Relaxed point defects in Y2BeO4 (Pnma)

Each is one defect in a periodic cell, named by the atoms that it adds and removes. Nearby atoms may have rearranged, and its site needn't be the most stable one. Unless it was free, the lattice is the bulk crystal's, which may come from another functional.

La in place of one Be atom (Be11LaO48Y24, charge +1), loosely relaxed in r2SCAN:
84
Lattice="0 0 9.8833 10.4016 0 0 0 10.606 0" pbc="T T T"
O 2.607 4.341 0.149
O 2.613 7.92 0.183
O 2.751 0.918 0.407
Y 3.997 6.188 0.896
Y 3.997 9.704 0.921
Y 4.127 2.637 1.12
O 5.368 7.922 1.113
O 5.411 0.86 1.24
O 5.385 4.435 1.157
Be 8.362 6.16 1.23
Be 8.323 2.671 1.293
Be 8.332 9.664 1.27
O 9.914 6.155 1.405
O 9.863 9.607 1.531
Y 0.825 0.808 1.592
O 9.854 2.693 1.591
Y 0.927 4.405 1.78
Y 0.934 7.906 1.757
O 2.291 2.683 2.427
O 2.304 6.147 2.42
O 2.252 9.668 2.387
O 7.526 6.167 2.538
O 7.453 2.631 2.58
O 7.474 9.703 2.562
Y 6.187 4.443 3.234
Y 6.153 7.925 3.178
Y 6.147 0.83 3.348
O 4.693 9.647 3.384
O 4.71 2.687 3.503
O 4.712 6.177 3.486
Be 3.164 9.591 3.626
O 0.128 0.848 3.667
Be 3.153 2.741 3.681
Be 3.164 6.167 3.712
O 0.155 4.411 3.846
O 0.161 7.909 3.843
Y 9.207 2.626 4.013
Y 9.201 9.673 4.036
Y 9.199 6.174 4.098
O 7.948 0.857 4.752
O 7.859 4.389 4.782
O 7.815 7.938 4.781
O 2.625 9.552 5.043
O 2.62 2.76 5.085
O 2.58 6.165 5.127
Y 1.353 0.801 5.439
Y 1.196 4.421 5.826
O 5.678 0.818 5.94
Y 1.199 7.936 5.868
Be 7.236 0.829 6.094
O 10.23 6.167 6.127
O 10.335 9.809 6.105
O 0.021 2.494 6.17
Be 7.245 4.461 6.167
Be 7.259 7.935 6.202
O 5.698 4.46 6.314
Y 4.458 2.626 6.379
O 5.718 7.914 6.443
Y 4.284 9.674 6.624
Y 4.246 6.191 6.668
O 3.031 0.875 6.968
O 2.883 4.4 7.38
O 2.912 7.945 7.367
O 7.951 0.883 7.455
O 8.052 4.448 7.477
O 8.129 7.961 7.485
Y 9.248 2.644 8.074
Y 9.456 6.2 8.198
Y 9.463 9.753 8.164
O 0.495 4.37 8.439
O 0.492 7.972 8.419
La 2.073 2.026 8.556
Be 2.028 4.661 8.649
O 4.944 2.563 8.658
O 5.008 6.161 8.741
Be 2.043 7.973 8.651
O 5.049 9.765 8.718
O 0.089 0.984 9.03
Y 6.335 4.405 9.003
Y 6.387 7.943 8.979
Y 6.408 0.863 9.152
O 7.748 6.167 9.706
O 7.775 9.69 9.73
O 7.727 2.685 9.758

La in place of one Be atom (Be11LaO48Y24, charge -1), loosely relaxed in r2SCAN:
84
Lattice="0 0 9.8833 10.4016 0 0 0 10.606 0" pbc="T T T"
O 2.589 4.174 0.132
O 2.586 8.075 0.182
O 2.755 0.954 0.402
Y 3.824 6.193 0.629
Y 3.974 9.713 0.889
Y 4.117 2.661 1.135
O 5.318 7.879 1.07
O 5.423 0.881 1.241
O 5.32 4.509 1.224
Be 8.339 2.684 1.34
Be 8.381 6.177 1.284
Be 8.345 9.668 1.278
O 9.872 9.611 1.545
Y 0.842 0.827 1.583
O 9.862 2.718 1.65
O 9.915 6.173 1.552
Y 0.96 4.413 1.797
Y 0.969 7.936 1.768
O 2.274 2.673 2.441
O 2.371 6.155 2.402
O 2.246 9.71 2.404
O 7.44 2.659 2.605
O 7.501 6.165 2.557
O 7.478 9.711 2.558
Y 6.119 7.915 3.134
Y 6.124 4.487 3.35
Y 6.137 0.838 3.354
O 4.689 9.656 3.355
O 4.689 2.678 3.484
Be 3.168 9.62 3.629
O 0.139 0.847 3.667
Be 3.14 2.726 3.682
Be 3.183 6.197 3.738
O 4.735 6.244 3.698
O 0.189 4.426 3.857
O 0.181 7.937 3.863
Y 9.232 2.644 4.018
Y 9.206 9.682 4.047
Y 9.219 6.188 4.083
O 7.951 0.868 4.745
O 7.916 4.405 4.78
O 7.796 7.948 4.773
O 2.63 9.58 5.044
O 2.601 2.75 5.072
O 2.518 6.172 5.13
Y 1.364 0.817 5.46
O 5.662 0.831 5.893
Y 1.195 4.424 5.857
Y 1.196 7.962 5.924
O 5.66 4.471 6.046
Be 7.209 0.832 6.075
O 10.38 2.491 6.116
Be 7.213 4.481 6.134
O 10.211 6.173 6.121
O 10.322 9.841 6.092
Be 7.256 7.935 6.208
Y 4.438 2.662 6.407
O 5.725 7.938 6.501
Y 4.18 6.187 6.693
Y 4.262 9.693 6.673
O 3.024 0.918 7.001
O 2.927 4.251 7.341
O 2.941 8.023 7.345
O 7.911 0.877 7.439
O 7.963 4.444 7.476
O 8.151 7.959 7.479
Y 9.215 2.65 8.016
Y 9.598 6.202 8.218
Y 9.475 9.763 8.16
O 0.456 4.232 8.357
O 0.473 8.057 8.359
La 2.031 2.183 8.58
Be 2.02 4.921 8.635
Be 2.024 7.585 8.642
O 5.061 2.615 8.668
O 5.13 6.122 8.68
O 5.096 9.786 8.736
O 0.045 1.02 9.025
Y 6.425 7.945 8.957
Y 6.429 0.877 9.175
Y 6.422 4.423 9.152
O 7.848 6.185 9.738
O 7.795 9.689 9.74
O 7.78 2.682 9.799

La in place of one Be atom (Be11LaO48Y24, atomic moments summing to 0.5 μB), loosely relaxed in r2SCAN:
84
Lattice="0 0 9.8833 10.4016 0 0 0 10.606 0" pbc="T T T"
O 2.602 4.23 0.138
O 2.608 8 0.196
O 2.756 0.93 0.403
Y 3.934 6.188 0.796
Y 3.986 9.71 0.907
Y 4.121 2.646 1.118
O 5.348 7.904 1.097
O 5.417 0.866 1.244
O 5.37 4.461 1.154
Be 8.376 6.166 1.239
Be 8.332 2.679 1.303
Be 8.338 9.663 1.278
O 9.924 6.159 1.435
O 9.865 9.608 1.549
Y 0.838 0.816 1.585
O 9.857 2.7 1.614
Y 0.943 4.399 1.778
Y 0.947 7.919 1.761
O 2.284 2.673 2.433
O 2.319 6.145 2.413
O 2.248 9.688 2.398
O 7.529 6.173 2.539
O 7.45 2.641 2.581
O 7.472 9.704 2.563
Y 6.17 4.461 3.235
Y 6.136 7.92 3.161
Y 6.14 0.834 3.354
O 4.69 9.649 3.374
O 4.706 2.696 3.489
O 4.717 6.186 3.533
Be 3.165 9.604 3.629
O 0.134 0.847 3.665
Be 3.151 2.736 3.677
Be 3.17 6.17 3.719
O 0.162 4.421 3.845
O 0.168 7.913 3.85
Y 9.22 2.632 4.013
Y 9.207 9.676 4.039
Y 9.205 6.178 4.103
O 7.951 0.86 4.744
O 7.859 4.397 4.775
O 7.803 7.939 4.779
O 2.626 9.564 5.044
O 2.611 2.754 5.071
O 2.564 6.168 5.132
Y 1.359 0.81 5.448
Y 1.195 4.416 5.837
O 5.668 0.827 5.9
Y 1.194 7.949 5.891
Be 7.22 0.831 6.079
O 10.397 2.492 6.129
O 10.229 6.168 6.131
O 10.329 9.821 6.093
Be 7.237 4.48 6.161
Be 7.253 7.927 6.207
O 5.692 4.478 6.294
Y 4.444 2.648 6.394
O 5.714 7.917 6.469
Y 4.275 9.693 6.648
Y 4.201 6.189 6.712
O 3.025 0.904 6.984
O 7.925 0.875 7.443
O 2.909 4.287 7.355
O 2.923 8.006 7.359
O 8.049 4.458 7.469
O 8.14 7.952 7.481
Y 9.237 2.644 8.041
Y 9.534 6.192 8.222
Y 9.465 9.759 8.154
O 0.482 4.266 8.397
O 0.48 8.03 8.4
La 2.049 2.121 8.577
Be 2.031 4.811 8.637
O 4.999 2.572 8.663
O 5.05 6.159 8.732
Be 2.036 7.831 8.651
O 5.078 9.775 8.726
O 0.064 0.996 9.023
Y 6.365 4.411 9.013
Y 6.411 7.943 8.971
Y 6.423 0.87 9.168
O 7.789 6.171 9.71
O 7.79 9.687 9.738
O 7.749 2.694 9.765

La in place of one Be atom (Be11LaO48Y24, charge +1), loosely relaxed in HSE06:
84
Lattice="0 0 9.8833 10.4016 0 0 0 10.606 0" pbc="T T T"
O 2.58 4.348 0.154
O 2.592 7.922 0.188
O 2.737 0.923 0.418
Y 3.989 6.189 0.89
Y 3.996 9.705 0.921
Y 4.121 2.638 1.12
O 5.371 4.436 1.143
O 5.354 7.919 1.099
O 5.404 0.866 1.226
Be 8.384 6.162 1.23
Be 8.341 2.671 1.29
Be 8.351 9.665 1.27
O 9.929 6.156 1.428
Y 0.827 0.806 1.623
O 9.866 2.688 1.612
O 9.876 9.611 1.557
Y 0.93 4.406 1.81
Y 0.938 7.907 1.786
O 2.298 2.689 2.436
O 2.31 6.15 2.431
O 2.258 9.67 2.399
O 7.533 6.169 2.53
O 7.46 2.638 2.569
O 7.481 9.702 2.553
Y 6.156 7.926 3.147
Y 6.187 4.449 3.206
Y 6.148 0.827 3.318
O 4.702 9.649 3.356
O 4.722 2.685 3.472
O 4.724 6.181 3.465
Be 3.181 9.592 3.629
O 0.121 0.848 3.682
Be 3.173 2.741 3.68
Be 3.182 6.169 3.715
O 0.137 4.412 3.858
O 0.144 7.909 3.854
Y 9.205 2.624 4.009
Y 9.194 9.675 4.042
Y 9.188 6.174 4.111
O 7.926 0.861 4.742
O 7.836 4.391 4.774
O 7.79 7.938 4.775
O 2.646 9.551 5.049
O 2.646 2.758 5.086
O 2.604 6.166 5.134
Y 1.364 0.806 5.436
Y 1.21 4.412 5.817
Y 1.203 7.934 5.862
O 5.665 0.822 5.959
Be 7.215 0.831 6.086
O 10.249 6.159 6.114
O 10.353 9.808 6.093
O 0.039 2.494 6.167
Be 7.224 4.457 6.162
Be 7.238 7.936 6.199
O 5.683 4.453 6.326
Y 4.454 2.62 6.411
O 5.703 7.916 6.466
Y 4.247 6.187 6.7
Y 4.281 9.677 6.657
O 3.017 0.877 6.988
O 7.942 0.884 7.44
O 2.872 4.402 7.391
O 2.907 7.944 7.376
O 8.044 4.443 7.465
O 8.121 7.959 7.472
Y 9.238 2.639 8.044
Y 9.456 9.747 8.136
Y 9.45 6.203 8.167
O 0.479 4.37 8.422
O 0.482 7.968 8.396
La 2.043 2.018 8.565
O 4.962 2.568 8.67
Be 2.005 4.654 8.651
Be 2.026 7.97 8.653
O 5.062 9.762 8.733
O 5.024 6.16 8.755
O 0.076 0.981 9
Y 6.347 4.41 9.011
Y 6.398 7.943 8.982
Y 6.419 0.857 9.156
O 7.775 6.168 9.703
O 7.799 9.689 9.726
O 7.748 2.684 9.753

La in place of one Be atom (Be11LaO48Y24, atomic moments summing to 0.5 μB), relaxed in HSE06:
84
Lattice="0 0 9.8833 10.4016 0 0 0 10.606 0" pbc="T T T"
O 2.575 4.213 0.141
O 2.587 8.005 0.203
O 2.739 0.937 0.414
Y 3.919 6.19 0.772
Y 3.982 9.717 0.907
Y 4.112 2.644 1.115
O 5.352 4.464 1.143
O 5.328 7.899 1.086
O 5.412 0.872 1.234
Be 8.398 6.169 1.236
Be 8.35 2.678 1.298
Be 8.358 9.666 1.277
O 9.941 6.162 1.448
Y 0.84 0.813 1.619
O 9.87 2.695 1.631
O 9.879 9.612 1.572
Y 0.946 4.403 1.81
Y 0.95 7.918 1.793
O 2.287 2.677 2.444
O 2.336 6.147 2.42
O 2.254 9.689 2.41
O 7.536 6.176 2.528
O 7.458 2.646 2.569
O 7.479 9.704 2.553
Y 6.14 7.922 3.133
Y 6.171 4.465 3.209
Y 6.139 0.833 3.328
O 4.699 9.65 3.349
O 4.717 2.695 3.459
O 4.74 6.191 3.538
Be 3.181 9.606 3.632
O 0.125 0.848 3.68
Be 3.17 2.734 3.675
Be 3.195 6.172 3.723
O 0.145 4.422 3.861
O 0.15 7.914 3.863
Y 9.214 2.628 4.009
Y 9.197 9.68 4.042
Y 9.192 6.181 4.116
O 7.927 0.864 4.736
O 7.837 4.402 4.769
O 7.78 7.94 4.775
O 2.634 2.748 5.071
O 2.585 6.167 5.136
O 2.645 9.568 5.05
Y 1.368 0.816 5.446
Y 1.214 4.407 5.834
O 5.651 0.832 5.918
Y 1.204 7.946 5.887
Be 7.196 0.834 6.073
O 0.005 2.494 6.116
O 10.245 6.162 6.119
O 10.344 9.819 6.081
Be 7.217 4.476 6.157
Be 7.234 7.931 6.206
O 5.678 4.47 6.307
Y 4.434 2.645 6.429
O 5.702 7.923 6.495
Y 4.202 6.185 6.73
Y 4.269 9.696 6.679
O 3.007 0.905 7.007
O 7.915 0.879 7.43
O 2.903 4.281 7.365
O 2.92 7.999 7.366
O 8.04 4.453 7.458
O 8.134 7.953 7.47
Y 9.229 2.641 8.012
Y 9.46 9.754 8.13
Y 9.532 6.193 8.193
O 0.469 4.265 8.374
O 0.47 8.023 8.372
La 2.021 2.12 8.585
Be 2.013 4.798 8.639
O 5.022 2.574 8.675
O 5.068 6.159 8.739
Be 2.02 7.823 8.652
O 5.089 9.774 8.741
O 0.053 0.998 8.991
Y 6.377 4.413 9.024
Y 6.42 7.947 8.972
Y 6.435 0.865 9.177
O 7.812 6.174 9.705
O 7.813 9.688 9.734
O 7.771 2.692 9.759

La in place of one Be atom (Be11LaO48Y24, charge -1), relaxed in HSE06:
84
Lattice="0 0 9.8833 10.4016 0 0 0 10.606 0" pbc="T T T"
O 2.565 4.168 0.136
O 2.568 8.065 0.193
O 2.74 0.958 0.411
Y 3.823 6.193 0.626
Y 3.968 9.717 0.884
Y 4.109 2.659 1.128
O 5.303 7.884 1.062
O 5.417 0.883 1.233
O 5.311 4.502 1.21
Be 8.358 2.682 1.333
Be 8.401 6.18 1.287
Be 8.365 9.67 1.276
Y 0.848 0.825 1.616
O 9.929 6.176 1.579
O 9.887 9.615 1.564
O 9.877 2.712 1.66
Y 0.965 4.415 1.827
Y 0.971 7.935 1.801
O 2.379 6.156 2.411
O 2.253 9.71 2.414
O 2.278 2.676 2.451
O 7.485 9.712 2.549
O 7.452 2.659 2.591
O 7.505 6.17 2.55
Y 6.122 7.919 3.111
Y 6.139 0.84 3.329
Y 6.122 4.486 3.319
O 4.698 9.66 3.334
O 4.701 2.675 3.454
Be 3.184 9.625 3.632
O 0.131 0.848 3.68
Be 3.16 2.723 3.68
Be 3.207 6.195 3.74
O 4.754 6.243 3.67
O 0.173 4.424 3.869
O 0.167 7.94 3.875
Y 9.224 2.64 4.016
Y 9.212 6.19 4.094
Y 9.199 9.685 4.051
O 7.927 0.868 4.738
O 7.889 4.41 4.769
O 7.775 7.951 4.77
O 2.648 9.59 5.048
O 2.624 2.742 5.071
O 2.547 6.171 5.136
Y 1.371 0.822 5.459
O 5.644 0.834 5.903
Y 1.212 4.419 5.852
Y 1.206 7.958 5.92
Be 7.184 0.834 6.069
O 10.39 2.495 6.102
O 5.637 4.468 6.057
Be 7.185 4.479 6.125
O 10.228 6.169 6.111
O 10.336 9.838 6.082
Be 7.235 7.938 6.208
Y 4.431 2.66 6.439
O 5.71 7.941 6.525
Y 4.169 6.185 6.733
Y 4.253 9.697 6.701
O 3.003 0.922 7.027
O 7.9 0.879 7.426
O 2.919 4.233 7.352
O 2.935 8.021 7.353
O 7.948 4.437 7.46
O 8.142 7.962 7.47
Y 9.205 2.651 7.986
Y 9.474 9.758 8.135
Y 9.598 6.204 8.191
O 0.444 4.232 8.335
O 0.464 8.047 8.332
La 2.001 2.186 8.592
Be 2.005 4.914 8.635
Be 2.01 7.579 8.647
O 5.089 2.618 8.677
O 5.144 6.124 8.699
O 5.109 9.787 8.747
O 0.031 1.025 8.995
Y 6.431 7.948 8.958
Y 6.442 0.876 9.184
Y 6.437 4.427 9.157
O 7.872 6.185 9.738
O 7.818 9.69 9.736
O 7.801 2.683 9.79
